Relaxed surfaces of Pd3Se4 (Fd-3m)

Miller indices refer to the conventional cell with roughly a = 10.6 Å. A slab's termination, or an adsorbate's site, needn't be the most stable one. Unless it was free, the lattice is the bulk crystal's, which may come from another functional.

A (111) slab (24 Pd and 32 Se atoms), relaxed in r2SCAN:
56
Lattice="7.4576 0 0 0 12.9169 0 0 0 26.4582" pbc="T T F"
Pd 5.593 3.852 7.526
Se 5.593 1.622 8.576
Se 1.864 8.148 8.605
Se 1.864 1.277 8.822
Se 0.078 4.531 8.816
Se 3.651 4.531 8.816
Se 3.747 10.972 8.804
Se 7.439 10.972 8.804
Se 5.593 7.742 8.868
Pd 1.864 6.003 9.849
Pd 5.593 12.195 9.928
Pd 0.012 2.363 10.142
Pd 3.717 2.363 10.142
Pd 1.864 12.023 10.113
Pd 5.593 5.576 10.162
Pd 0.004 8.84 10.161
Pd 3.724 8.84 10.161
Se 0.008 0.189 11.448
Se 3.721 0.189 11.448
Se 1.864 9.902 11.442
Se 5.593 3.411 11.464
Se 3.782 6.687 11.565
Se 7.405 6.687 11.565
Se 1.864 3.057 11.705
Se 5.593 9.514 11.747
Pd 1.864 5.379 12.54
Pd 5.593 11.821 12.616
Pd 1.864 1.073 13.219
Pd 5.593 7.538 13.239
Pd 1.864 9.707 13.842
Pd 5.593 3.233 13.918
Se 1.864 12.014 14.712
Se 5.593 5.554 14.753
Se 0.053 1.924 14.893
Se 3.676 1.924 14.893
Se 1.864 5.2 14.995
Se 3.736 8.422 15.01
Se 7.45 8.422 15.01
Se 5.593 11.626 15.016
Pd 1.864 3.035 16.296
Pd 3.74 6.249 16.317
Pd 7.446 6.249 16.317
Pd 5.593 9.505 16.345
Pd 3.733 12.688 16.297
Pd 7.453 12.688 16.297
Pd 1.864 9.333 16.53
Pd 5.593 2.608 16.609
Se 1.864 0.869 17.59
Se 3.807 4.08 17.642
Se 7.38 4.08 17.642
Se 5.593 7.334 17.636
Se 0.018 10.557 17.654
Se 3.71 10.557 17.654
Se 5.593 0.463 17.854
Se 1.864 6.989 17.882
Pd 1.864 4.76 18.932

A (111) slab (12 Pd and 16 Se atoms), relaxed in r2SCAN with the first 11 atoms held:
28
Lattice="7.4576 0 0 -3.7288 6.4585 0 0 0 25.697" pbc="T T F"
Se 1.864 3.229 11.521
Se 3.881 0.088 11.645
Se 7.306 0.088 11.645
Se 5.593 3.054 11.645
Pd -1.864 5.382 12.468
Pd 5.593 1.076 13.229
Pd 1.864 3.229 13.99
Se -0.152 2.065 14.813
Se 3.881 2.065 14.813
Se 1.864 5.557 14.813
Se -1.864 5.382 14.937
Pd 1.864 3.229 7.339
Pd -1.864 5.382 8.197
Se 1.864 1.233 8.708
Se 0.135 4.227 8.708
Se 3.593 4.227 8.708
Se 5.593 1.076 8.871
Pd -0.009 2.148 10.191
Pd 3.738 2.148 10.191
Pd 1.864 5.392 10.191
Pd -1.864 3.254 16.27
Pd -3.708 6.446 16.27
Pd -0.021 6.446 16.27
Pd 1.864 3.229 16.936
Se 5.593 1.076 17.567
Se 1.864 0.906 17.708
Se -0.147 4.391 17.708
Se 3.876 4.391 17.708

A (210) slab (30 Pd and 40 Se atoms), relaxed in r2SCAN with the first 23 atoms held:
70
Lattice="10.5466 0 0 -5.2733 11.7915 0 0 0 26.2634" pbc="T T F"
Se -0.107 8.302 10.965
Pd 1.318 0.59 11.411
Se 5.166 4.669 11.857
Pd 2.637 4.717 12.001
Se -2.529 10.468 12.049
Pd 0 10.612 12.001
Se 2.529 10.756 11.953
Se 0.107 4.765 12.145
Pd 3.955 8.844 12.59
Se 5.381 1.131 13.036
Se -2.529 7.219 13.132
Pd 7.91 1.179 13.18
Se 2.529 6.931 13.228
Pd 0 7.075 13.18
Se -0.107 1.227 13.324
Pd 6.592 5.306 13.769
Se -0.107 9.385 14.215
Se 2.529 3.681 14.311
Se 8.017 3.393 14.407
Pd 0 3.537 14.359
Pd -2.637 9.433 14.359
Se 5.381 9.481 14.503
Pd 3.955 1.769 14.948
Se -0.139 6.776 7.477
Se 5.549 7.331 7.57
Pd -2.532 7.256 7.665
Se 1.073 1.334 7.817
Se -0.254 4.401 7.805
Se 2.814 9.724 8.378
Pd 5.28 9.598 8.562
Se -2.771 9.697 8.558
Se 4.873 3.613 8.669
Pd 1.769 3.539 8.795
Pd 3.008 0.363 8.997
Pd 1.39 7.847 9.066
Se 10.32 0.101 9.478
Pd 7.864 0.071 9.584
Se 2.626 5.757 9.639
Pd 5.185 5.897 9.675
Se 7.72 5.961 9.652
Se 5.303 0.075 9.824
Pd -1.212 4.15 10.124
Se 5.366 8.171 10.747
Se 7.823 2.262 10.841
Pd 5.265 2.396 10.838
Se 2.766 2.464 10.811
Pd -2.663 8.269 10.78
Se -0.073 5.815 15.411
Se 8.035 0.115 15.548
Se -2.739 11.667 15.482
Pd -5.249 11.769 15.547
Pd 2.623 5.893 15.57
Se 5.198 5.995 15.681
Pd 7.963 5.579 16.153
Pd 1.319 9.94 16.16
Se -0.056 2.302 16.582
Se -2.804 8.169 16.605
Pd 5.228 8.242 16.649
Pd 7.984 2.275 16.797
Se 5.548 2.39 16.804
Se 2.783 8.072 16.788
Pd 5.346 4.609 17.731
Pd -2.681 10.394 17.729
Se 5.377 10.49 17.74
Pd 3.943 0.953 17.781
Se 2.875 4.772 17.801
Se -0.208 10.609 17.915
Pd 1.862 2.612 18.071
Se 7.731 4.28 18.257
Se 2.095 0.57 19.331

A (110) slab (18 Pd and 24 Se atoms), relaxed in r2SCAN with the first 14 atoms held:
42
Lattice="7.4576 0 0 0 10.5466 0 0 0 23.7537" pbc="T T F"
Pd 0 0 10.869
Pd 3.729 0 10.869
Se 3.881 2.529 10.869
Se 7.306 2.529 10.869
Pd 1.864 3.955 10.869
Pd 5.593 6.592 10.869
Se 0.152 8.017 10.869
Se 3.577 8.017 10.869
Se 5.593 0.107 12.581
Se 1.864 10.439 12.581
Pd 5.593 2.637 12.733
Pd 1.864 7.91 12.733
Se 5.593 5.166 12.885
Se 1.864 5.381 12.885
Se 4.03 2.831 7.067
Se 3.437 7.697 7.074
Se 7.266 2.828 7.154
Pd 0.001 5.267 7.212
Pd 3.728 5.262 7.169
Se 0.199 7.708 7.153
Pd 1.948 2.582 8.431
Pd 5.519 7.967 8.437
Se 1.882 5.154 8.767
Se 5.578 5.395 8.765
Pd 5.6 2.669 8.97
Pd 1.86 7.874 8.973
Se 1.865 0.111 9.147
Se 5.595 10.436 9.147
Se 0.035 2.756 14.534
Se 7.424 7.791 14.533
Pd 1.97 1.232 14.621
Se 3.846 2.718 14.58
Pd 0 5.273 14.555
Pd 3.729 5.273 14.572
Se 3.611 7.827 14.58
Pd 5.488 9.313 14.62
Pd 5.798 2.504 16.219
Pd 1.661 8.041 16.219
Se 5.59 4.956 16.257
Se 1.867 5.589 16.256
Se 6.251 0.113 16.578
Se 1.206 10.432 16.579

A (311) slab (48 Pd and 64 Se atoms), relaxed in r2SCAN:
112
Lattice="12.9169 0 0 4.3056 14.2802 0 0 0 26.9997" pbc="T T F"
Se 9.302 5.047 7.568
Se 3.539 8.421 7.79
Se 1.572 1.419 7.856
Se 7.413 1.772 7.927
Se 9.852 8.587 7.926
Se 2.48 4.886 8.195
Se 4.456 12.258 8.174
Se 10.263 13.011 8.208
Pd 11.096 6.535 8.651
Pd 12.357 2.066 8.83
Pd 3.461 2.67 8.812
Pd 5.275 9.961 8.81
Pd 6.528 13.518 8.848
Pd 12.556 13.971 8.82
Pd 4.364 6.319 8.855
Pd 14.557 9.458 8.857
Pd 8.425 6.805 8.996
Pd 9.726 10.738 9.015
Pd 7.817 3.891 9.055
Se 4.403 0.333 9.368
Se 6.244 7.779 9.381
Se 13.787 11.697 9.444
Se 10.572 0.572 9.498
Se 7.275 11.263 9.515
Se 5.348 4.142 9.636
Se 12.024 4.355 9.573
Se 13.12 7.646 9.553
Pd 14.186 5.424 10.339
Pd 16.04 12.685 10.283
Se 2.355 3.267 11.147
Se 9.828 6.753 11.103
Se 4.201 10.527 11.1
Se 5.241 13.761 11.122
Se 3.314 6.61 11.189
Se 10.827 10.377 11.169
Se 11.949 14.052 11.208
Se 8.742 3.328 11.282
Pd 7.508 7.438 11.515
Pd 5.326 0.308 11.727
Pd 10.848 4.569 11.845
Pd 11.88 8.139 11.757
Pd 12.846 11.771 11.815
Pd 9.701 1.048 11.868
Pd 6.318 11.63 11.899
Pd 4.387 4.498 12.005
Pd 1.121 1.563 12.377
Se 12.894 5.92 12.44
Pd 3.179 8.729 12.406
Se 14.905 13.065 12.486
Se 13.779 9.543 12.646
Se 11.727 2.354 12.689
Se 7.424 9.538 12.827
Se 8.394 12.778 12.804
Se 5.478 2.427 12.927
Se 6.384 5.731 12.946
Pd 9.607 10.661 13.436
Pd 7.616 3.62 13.564
Se 10.839 8.549 14.054
Se 11.744 11.854 14.073
Se 8.828 1.503 14.196
Se 9.799 4.742 14.172
Se 5.495 11.926 14.311
Se 3.443 4.738 14.354
Se 2.318 1.215 14.514
Pd 14.043 5.551 14.594
Se 4.329 8.36 14.56
Pd 16.102 12.717 14.623
Pd 12.836 9.783 14.995
Pd 10.905 2.65 15.101
Pd 7.521 13.233 15.132
Pd 4.376 2.509 15.185
Pd 5.343 6.141 15.243
Pd 6.374 9.711 15.155
Pd 11.897 13.972 15.273
Pd 9.714 6.842 15.485
Se 8.48 10.952 15.717
Se 5.273 0.228 15.791
Se 6.396 3.904 15.831
Se 13.908 7.67 15.81
Se 11.981 0.519 15.878
Se 13.022 3.753 15.899
Se 7.395 7.527 15.897
Se 14.867 11.013 15.853
Pd 1.183 1.595 16.717
Pd 3.036 8.856 16.661
Se 4.103 6.634 17.446
Se 5.199 9.926 17.426
Se 11.875 10.138 17.364
Se 9.947 3.017 17.485
Se 6.651 13.708 17.502
Se 3.435 2.583 17.556
Se 10.979 6.501 17.619
Se 12.819 13.948 17.632
Pd 9.405 10.389 17.945
Pd 7.497 3.542 17.985
Pd 8.798 7.475 18.004
Pd 2.665 4.823 18.143
Pd 12.858 7.961 18.144
Pd 4.667 0.309 18.179
Pd 10.695 0.762 18.151
Pd 11.948 4.319 18.19
Pd 13.762 11.61 18.187
Pd 4.866 12.214 18.17
Pd 6.127 7.745 18.349
Se 6.96 1.269 18.792
Se 12.767 2.023 18.825
Se 14.742 9.394 18.804
Se 7.371 5.693 19.073
Se 9.809 12.508 19.073
Se 15.651 12.861 19.143
Se 13.684 5.859 19.21
Se 7.921 9.233 19.432
